Relaxed structures from a DFT study of randomly placed Al vacancies in Al3Ti (I4/mmm); D022 structure, 6.2 per 100 lattice sites, or 8% of the Al sites

They can include metastable forms, forms that only their symmetry keeps from distorting, and reference structures, such as a clean host or a free molecule. Many lattices were held, and may come from another functional. Learned potentials proposed many of the starting structures, and made any amorphous part.

A periodic cell (132 Al and 48 Ti atoms), relaxed in PBEsol with the lattice free:
180
Lattice="-7.6168 7.6233 -8.4979 3.8041 11.4181 8.4864 11.4157 3.8088 -8.4918" pbc="T T T"
Al 7.602 7.595 -12.703
Ti 1.867 9.511 -12.747
Ti 5.689 9.529 -12.746
Ti -1.841 9.608 -12.657
Al 3.752 11.426 -12.75
Ti 5.691 13.325 -12.746
Al 3.79 15.232 -12.723
Ti 5.688 17.135 -12.731
Al 1.891 7.616 -10.617
Al 5.753 7.588 -10.616
Al 0.011 9.511 -10.601
Al 3.806 9.512 -10.616
Al 7.605 9.527 -10.621
Al 1.868 11.423 -10.647
Al 5.695 11.433 -10.63
Al 3.77 13.337 -10.619
Al 7.613 13.322 -10.625
Al 5.696 15.23 -10.587
Al 3.802 17.142 -10.597
Al 5.716 19.042 -10.629
Al 1.896 5.732 -8.46
Al 5.747 5.728 -8.54
Al 9.475 5.72 -8.53
Ti -3.811 7.64 -8.504
Ti 3.821 7.622 -8.498
Ti 7.604 7.672 -8.479
Al -1.903 9.523 -8.522
Al 1.897 9.508 -8.502
Al 9.517 9.533 -8.502
Ti 0.003 11.411 -8.519
Ti 3.778 11.441 -8.504
Ti 7.625 11.438 -8.509
Al 1.88 13.319 -8.507
Al 5.699 13.337 -8.46
Ti -0.004 15.214 -8.488
Ti 3.785 15.219 -8.491
Ti 7.612 15.21 -8.498
Al 1.905 17.131 -8.501
Ti 7.627 19.059 -8.521
Al 5.697 20.916 -8.516
Ti -0.037 7.592 -8.447
Al 5.697 9.564 -8.448
Al 9.46 3.792 -6.351
Al -3.804 5.722 -6.382
Al 3.821 5.729 -6.381
Al 11.387 5.707 -6.377
Al -5.717 7.628 -6.393
Al 1.901 7.606 -6.392
Al 5.715 7.648 -6.366
Al 9.493 7.645 -6.369
Al -3.787 9.496 -6.394
Al -0.033 9.504 -6.397
Al 11.422 9.524 -6.368
Al 3.827 9.555 -6.38
Al 7.574 9.589 -6.362
Al -5.716 11.407 -6.368
Al -1.914 11.418 -6.375
Al 1.9 11.407 -6.385
Al 9.517 11.43 -6.372
Al -3.815 13.333 -6.35
Al -0.004 13.31 -6.375
Al 3.835 13.282 -6.37
Al 7.558 13.27 -6.365
Al -1.904 15.231 -6.36
Al 1.907 15.207 -6.368
Al 5.681 15.241 -6.389
Al 9.491 15.221 -6.37
Al 0.033 17.137 -6.378
Al 7.574 17.134 -6.425
Al 3.749 17.167 -6.397
Al 5.683 19.021 -6.418
Al 9.507 19.042 -6.38
Al 3.753 20.914 -6.352
Al 7.594 20.949 -6.391
Al 5.701 3.799 -6.342
Al 7.597 5.712 -6.346
Al -0.006 3.828 -4.33
Al 3.815 3.814 -4.26
Ti -1.92 5.698 -4.292
Ti 1.909 5.705 -4.276
Ti 5.705 5.731 -4.256
Al -3.798 7.61 -4.33
Al -0.01 7.6 -4.332
Ti -1.91 9.528 -4.277
Ti 1.908 9.515 -4.258
Al 3.819 11.416 -4.297
Ti -1.899 13.312 -4.257
Al 7.591 15.231 -4.272
Ti 9.468 17.137 -4.263
Ti -1.869 17.161 -4.262
Al 7.59 19.038 -4.275
Al 3.76 19.053 -4.289
Ti 9.493 5.714 -4.244
Al 3.793 7.611 -4.249
Al 7.609 7.608 -4.201
Ti 5.692 9.49 -4.246
Ti 9.534 9.524 -4.247
Al -3.821 11.445 -4.234
Al 0.003 11.408 -4.25
Al 7.6 11.418 -4.244
Al 11.444 11.431 -4.227
Ti 1.891 13.325 -4.249
Ti 5.703 13.334 -4.24
Ti 9.516 13.328 -4.239
Al -0.024 15.229 -4.239
Al 3.792 15.233 -4.248
Al 11.399 15.27 -4.194
Ti 1.881 17.13 -4.241
Ti 5.683 17.144 -4.249
Al -0.022 5.688 -2.151
Al -1.9 7.61 -2.161
Al -1.918 15.239 -2.16
Al -0.017 1.914 -2.136
Al 3.827 1.954 -2.131
Al -1.967 3.763 -2.131
Al 1.9 3.816 -2.133
Al 3.872 5.666 -2.139
Al 7.58 5.687 -2.131
Al 1.915 7.585 -2.137
Al 5.743 7.637 -2.126
Al 9.454 7.65 -2.111
Al 0.008 9.511 -2.145
Al 3.822 9.512 -2.135
Al -1.902 11.422 -2.129
Al 1.91 11.422 -2.133
Al 5.765 11.378 -2.116
Al 9.453 11.38 -2.118
Al -3.823 13.335 -2.129
Al 0.001 13.325 -2.127
Al 3.831 13.306 -2.126
Al 7.615 13.336 -2.11
Al 11.39 13.326 -2.105
Al 1.907 15.226 -2.096
Al 5.709 15.236 -2.115
Al 9.548 15.283 -2.118
Al 13.264 15.278 -2.13
Al 0.026 17.145 -2.114
Al 3.772 17.137 -2.084
Al 7.618 17.148 -2.138
Al 1.901 19.047 -2.102
Al 1.886 1.908 -0.004
Ti -0.01 3.813 -0.009
Ti 3.791 3.794 -0.007
Al 1.908 5.711 0.009
Al 5.709 5.687 -0.041
Ti 0.006 7.617 -0.013
Ti 3.815 7.604 0
Al -1.891 9.516 -0.002
Al 1.913 9.515 0.015
Al 5.731 9.518 -0.02
Ti -0.001 11.435 -0.005
Ti 3.811 11.43 -0.009
Ti 7.634 11.429 0.05
Ti 11.397 11.428 -0.007
Al -1.94 13.324 -0.021
Al 1.908 13.354 -0.004
Ti -0.013 15.23 0
Ti 3.826 15.226 0.007
Ti 11.415 15.2 0.011
Ti 15.208 15.218 -0.011
Ti 7.616 15.265 0.001
Al -1.877 17.151 -0.033
Al 5.746 13.323 0.051
Al 9.495 13.339 0.056
Al 0 9.53 2.132
Al 3.833 9.522 2.138
Al 1.91 11.436 2.128
Al 5.745 11.457 2.116
Al -0.007 13.329 2.122
Al 3.823 13.329 2.105
Al 1.908 15.235 2.105
Al 5.735 15.229 2.109
Al 1.926 7.623 2.153
Ti 1.891 9.546 4.244
Al 3.818 11.399 4.24
Al 7.674 11.481 4.171
Ti 1.93 13.319 4.23
Ti 5.699 13.328 4.225
Al 3.797 9.535 6.333
Al 5.725 11.443 6.348

A periodic cell (132 Al and 48 Ti atoms), relaxed in PBEsol with the lattice free:
180
Lattice="13.346 -1.9049 -4.2505 -1.8979 5.6969 -12.7161 5.7137 13.3089 4.243" pbc="T T T"
Ti 11.453 3.787 -16.922
Al 9.562 3.77 -14.834
Al 7.645 5.687 -14.843
Al 11.474 5.682 -14.841
Al 11.455 3.784 -12.78
Al 7.635 3.806 -12.701
Ti 1.936 5.682 -12.716
Ti 5.724 5.696 -12.711
Ti 9.537 5.701 -12.704
Al 3.825 7.601 -12.731
Al 7.628 7.6 -12.727
Al 11.445 7.596 -12.722
Ti 5.728 9.507 -12.734
Ti 9.538 9.495 -12.708
Ti 13.353 9.495 -12.72
Al 7.643 11.39 -12.72
Al 11.441 11.406 -12.698
Ti 13.361 13.305 -12.705
Al 15.278 15.201 -12.677
Al 11.401 1.846 -10.633
Al 1.88 3.807 -10.59
Al 5.758 3.761 -10.564
Al 9.537 3.793 -10.606
Al 3.824 5.68 -10.593
Al 7.631 5.694 -10.568
Al 11.449 5.697 -10.599
Al 1.88 7.547 -10.601
Al 5.731 7.588 -10.576
Al 9.529 7.59 -10.564
Al 13.354 7.606 -10.598
Al 0.011 9.496 -10.589
Al 3.813 9.475 -10.593
Al 7.628 9.495 -10.575
Al 11.439 9.5 -10.579
Al 1.918 11.398 -10.601
Al 5.723 11.39 -10.596
Al 9.529 11.416 -10.552
Al 13.365 11.405 -10.594
Al 3.824 13.312 -10.632
Al 7.64 13.304 -10.567
Al 11.436 13.304 -10.562
Al 15.307 13.322 -10.574
Al 9.54 15.191 -10.563
Al 13.357 15.214 -10.583
Al 11.444 17.106 -10.591
Al 9.521 1.874 -8.531
Ti -0.087 3.681 -8.515
Ti 3.821 3.73 -8.486
Ti 7.658 3.797 -8.455
Ti 11.442 3.774 -8.505
Al 1.856 5.621 -8.541
Al 13.344 5.696 -8.487
Ti 0.004 7.599 -8.483
Ti 3.795 7.558 -8.479
Ti 11.437 7.608 -8.461
Al 1.913 9.489 -8.487
Al 13.35 9.505 -8.474
Ti 3.831 11.398 -8.482
Ti 7.611 11.381 -8.466
Ti 11.455 11.408 -8.468
Ti 15.252 11.434 -8.475
Al 1.923 13.305 -8.482
Al 5.742 13.3 -8.481
Al 13.334 13.319 -8.456
Ti 3.829 15.193 -8.471
Ti 7.628 15.206 -8.466
Ti 11.459 15.214 -8.461
Ti 15.253 15.22 -8.498
Al 5.738 5.663 -8.411
Al 9.542 5.702 -8.377
Ti 7.643 7.584 -8.372
Al 5.729 9.463 -8.414
Al 9.529 9.521 -8.402
Al 5.714 17.105 -8.413
Al 9.545 17.072 -8.441
Al 9.535 0.002 -6.38
Al 3.799 1.895 -6.413
Al 7.617 1.911 -6.378
Al 11.45 1.888 -6.378
Al 1.893 3.776 -6.4
Al 5.738 3.782 -6.375
Al 9.543 3.776 -6.375
Al 13.335 3.802 -6.374
Al -0.011 5.669 -6.373
Al 3.805 5.686 -6.37
Al 11.434 5.727 -6.367
Al 1.899 7.585 -6.364
Al 13.352 7.604 -6.374
Al 11.456 9.511 -6.357
Al 15.247 9.515 -6.372
Al 1.916 11.405 -6.357
Al 5.742 11.371 -6.359
Al 9.508 11.417 -6.38
Al 13.38 11.446 -6.368
Al 17.138 11.436 -6.373
Al 3.819 13.297 -6.357
Al 7.624 13.301 -6.385
Al 11.433 13.311 -6.363
Al 5.716 15.18 -6.353
Al 13.394 15.156 -6.354
Al 5.704 7.597 -6.347
Al 3.813 9.5 -6.348
Al 9.519 15.201 -6.333
Al 7.626 0.034 -4.256
Ti 5.717 1.905 -4.263
Ti 9.545 1.901 -4.26
Al 0.004 3.787 -4.263
Al 3.838 3.795 -4.278
Al 11.41 3.815 -4.262
Al 15.242 3.791 -4.251
Ti 5.724 5.706 -4.276
Ti 9.516 5.715 -4.316
Al 11.424 7.613 -4.313
Ti 9.531 9.522 -4.288
Al 7.617 11.44 -4.295
Al 11.427 11.436 -4.27
Al 15.247 11.431 -4.313
Ti 17.169 13.291 -4.262
Ti 9.529 13.366 -4.256
Al 11.452 -0.015 -4.248
Ti 1.907 1.891 -4.246
Ti 13.335 1.901 -4.247
Ti 1.911 5.691 -4.245
Ti 13.347 5.708 -4.245
Al 3.811 7.608 -4.227
Al 7.613 7.623 -4.243
Al 15.277 7.605 -4.237
Ti 1.913 9.518 -4.235
Ti 5.703 9.522 -4.245
Ti 13.355 9.515 -4.244
Ti 17.142 9.521 -4.239
Al 3.818 11.453 -4.223
Ti 13.329 13.31 -4.241
Ti 5.712 13.396 -4.246
Al 7.631 1.913 -2.15
Al 5.732 3.805 -2.164
Al 9.523 3.801 -2.164
Al 7.638 5.688 -2.183
Al 5.712 15.209 -2.153
Al 5.728 -0.003 -2.131
Al 0.01 1.894 -2.112
Al 3.82 1.895 -2.125
Al 11.444 1.891 -2.132
Al 1.907 3.798 -2.123
Al 13.34 3.804 -2.125
Al 3.814 5.697 -2.129
Al 11.433 5.704 -2.133
Al 15.249 5.704 -2.12
Al 1.905 7.6 -2.118
Al 5.712 7.622 -2.111
Al 9.549 7.613 -2.148
Al 13.336 7.608 -2.123
Al 3.819 9.515 -2.09
Al 7.614 9.522 -2.113
Al 11.436 9.516 -2.133
Al 15.252 9.514 -2.122
Al 5.703 11.405 -2.103
Al 9.53 11.407 -2.138
Al 13.34 11.414 -2.132
Al 17.158 11.412 -2.129
Al 7.619 13.309 -2.14
Al 11.431 13.322 -2.143
Al 1.907 1.882 0.047
Ti 3.815 3.806 -0.007
Al 5.723 5.723 -0.019
Ti 3.799 7.591 0
Ti 7.647 7.585 -0.025
Ti 11.422 7.611 0.004
Al 9.508 9.508 0.017
Al 13.34 9.504 0.014
Ti 7.634 11.417 0
Ti 11.434 11.411 -0.002
Ti 15.244 11.415 -0.006
Al 5.72 13.283 -0.022
Al 9.532 13.315 -0.028
Al 3.829 9.506 2.107
Al 7.605 9.509 2.103
Al 5.714 11.4 2.112
Al 9.533 11.412 2.134
Al 7.623 13.307 2.132

A periodic cell (132 Al and 48 Ti atoms), relaxed in PBEsol with the lattice free:
180
Lattice="-1.9062 -13.3122 -4.2513 13.3181 -1.8982 -4.2509 5.7057 -5.702 12.7497" pbc="T T T"
Ti 11.409 -15.197 -8.49
Al 9.544 -15.154 -6.383
Al 7.578 -13.323 -6.363
Al 9.492 -11.446 -6.367
Al 11.354 -9.478 -6.384
Al 3.816 -11.414 -4.356
Al 11.426 -15.186 -4.3
Ti 1.889 -13.32 -4.273
Ti 5.698 -13.325 -4.281
Ti 9.504 -13.312 -4.252
Al 11.422 -11.434 -4.341
Ti 5.74 -9.51 -4.262
Ti 13.259 -9.505 -4.296
Al 7.68 -7.614 -4.251
Al 11.345 -7.607 -4.25
Ti 13.296 -5.717 -4.254
Al 11.423 -3.794 -4.254
Ti 13.312 -17.108 -4.249
Al 7.606 -15.21 -4.246
Al 7.601 -11.426 -4.248
Ti 9.512 -9.563 -4.246
Ti 9.509 -5.658 -4.239
Al 3.801 -13.304 -2.162
Al 13.372 -11.346 -2.151
Al 3.818 -9.508 -2.161
Al 11.391 -9.491 -2.16
Al 5.738 -7.608 -2.156
Al 11.355 -17.159 -2.118
Al 5.716 -15.24 -2.138
Al 9.514 -15.21 -2.132
Al 13.298 -15.229 -2.132
Al -0.039 -13.277 -2.141
Al 7.598 -13.316 -2.116
Al 11.443 -13.296 -2.139
Al 1.888 -11.357 -2.147
Al 5.725 -11.393 -2.141
Al 9.52 -11.423 -2.139
Al 7.679 -9.466 -2.124
Al 1.884 -7.662 -2.144
Al 13.338 -7.661 -2.132
Al 3.824 -5.707 -2.147
Al 7.659 -5.704 -2.115
Al 11.385 -5.749 -2.122
Al 9.538 -3.775 -2.111
Al 13.292 -3.804 -2.129
Al 7.576 -1.932 -2.124
Al 13.359 -9.512 -0.058
Al 5.704 -5.682 -0.064
Al 5.697 -1.918 -0.087
Al 9.502 -17.145 -0.035
Al 13.317 -17.104 0.016
Ti 3.81 -15.218 -0.007
Ti 7.599 -15.23 0.01
Ti 11.402 -15.219 0.01
Al 1.896 -13.307 -0.02
Al 5.706 -13.31 -0.005
Al 9.507 -13.31 0.006
Al 13.317 -13.318 -0.002
Ti 0.009 -11.405 -0.045
Ti 3.801 -11.41 -0.017
Ti 7.61 -11.4 0.002
Ti 11.427 -11.408 -0.015
Al 1.889 -9.492 -0.028
Al 5.708 -9.499 0.002
Al 9.52 -9.485 -0.042
Ti 3.821 -7.601 -0.037
Ti 7.593 -7.59 -0.004
Ti 11.45 -7.63 -0.031
Ti 15.219 -7.563 0.015
Al 1.876 -5.736 0.031
Al 9.541 -5.71 0.009
Al 13.297 -5.689 0.041
Ti 3.768 -3.804 -0.02
Ti 7.631 -3.804 -0.008
Ti 11.424 -3.761 -0.008
Al 1.878 -1.902 -0.005
Al 7.601 -17.125 2.149
Al 1.915 -15.203 2.14
Al 5.719 -15.21 2.145
Al 9.484 -15.213 2.142
Al 3.819 -13.304 2.133
Al 7.603 -13.28 2.147
Al 11.389 -13.302 2.13
Al 15.241 -13.343 2.143
Al 1.892 -11.41 2.116
Al 5.684 -11.361 2.116
Al 9.514 -11.368 2.111
Al 13.327 -11.422 2.12
Al 11.447 -9.483 2.082
Al 15.205 -9.493 2.131
Al 3.716 -9.438 2.098
Al 7.615 -9.435 2.147
Al 5.683 -7.588 2.118
Al 9.566 -7.555 2.116
Al 13.288 -7.541 2.123
Al 3.73 -5.743 2.108
Al 7.608 -5.722 2.131
Al 9.573 -3.866 2.125
Al 1.878 -3.806 2.138
Al 5.681 -3.813 2.1
Al 3.782 -1.887 2.103
Al 13.32 -19.007 2.157
Al 11.387 -17.114 2.151
Al 15.234 -17.082 2.164
Al 13.295 -15.204 2.15
Al 15.221 -5.684 2.151
Ti 13.288 -13.304 4.246
Ti 5.669 -9.478 4.233
Ti 9.543 -9.465 4.229
Al 3.786 -7.591 4.204
Al 11.413 -7.575 4.211
Ti 5.686 -5.702 4.242
Al 3.803 -3.786 4.243
Al 7.606 -3.839 4.241
Al 11.386 -19.007 4.319
Al 15.205 -19.007 4.284
Ti 1.908 -17.101 4.271
Ti 5.706 -17.128 4.266
Ti 9.486 -17.102 4.314
Ti 13.302 -17.1 4.257
Ti 17.078 -17.109 4.322
Al 3.831 -15.199 4.312
Al 11.382 -15.201 4.318
Al 15.209 -15.182 4.307
Ti 1.905 -13.311 4.26
Ti 5.728 -13.278 4.26
Ti 9.497 -13.273 4.253
Al 3.811 -11.417 4.256
Al 11.411 -11.395 4.252
Al 15.219 -11.432 4.299
Al 7.612 -11.347 4.267
Ti 1.916 -9.539 4.258
Ti 13.309 -9.498 4.25
Al 15.227 -7.602 4.262
Ti 9.487 -5.73 4.274
Ti 13.337 -5.698 4.282
Al 7.598 -15.198 4.369
Al 3.838 -17.053 6.403
Al 7.574 -17.134 6.383
Al 11.412 -17.079 6.379
Al 13.357 -15.179 6.39
Al 3.885 -13.346 6.401
Al 7.612 -13.312 6.383
Al 11.382 -13.327 6.364
Al 13.352 -11.463 6.38
Al 17.068 -11.461 6.367
Al 5.78 -11.366 6.36
Al 9.455 -11.359 6.359
Al 3.801 -9.516 6.366
Al 11.429 -9.527 6.369
Al 15.216 -9.505 6.39
Al 5.716 -7.632 6.356
Al 9.509 -7.635 6.384
Al 13.311 -7.596 6.396
Al 17.147 -7.589 6.382
Al 3.805 -5.703 6.377
Al 7.602 -5.738 6.366
Al 11.399 -5.714 6.39
Al 5.717 -3.8 6.388
Ti 7.645 -15.23 8.434
Al 9.529 -13.328 8.432
Al 5.73 -9.517 8.441
Al 5.703 -17.069 8.505
Al 5.709 -13.384 8.509
Ti 7.607 -11.451 8.511
Ti 3.84 -11.419 8.492
Ti 11.436 -11.437 8.495
Al 9.515 -9.525 8.495
Ti 3.805 -7.62 8.502
Ti 7.611 -7.603 8.482
Ti 11.404 -7.606 8.538
Ti 15.212 -7.605 8.506
Al 5.705 -5.71 8.492
Al 13.299 -9.504 8.553
Al 9.513 -5.709 8.555
Al 5.694 -11.433 10.619
Al 7.609 -9.519 10.621
Al 5.69 -7.634 10.611
Al 9.514 -7.606 10.618
Al 7.588 -5.708 10.64
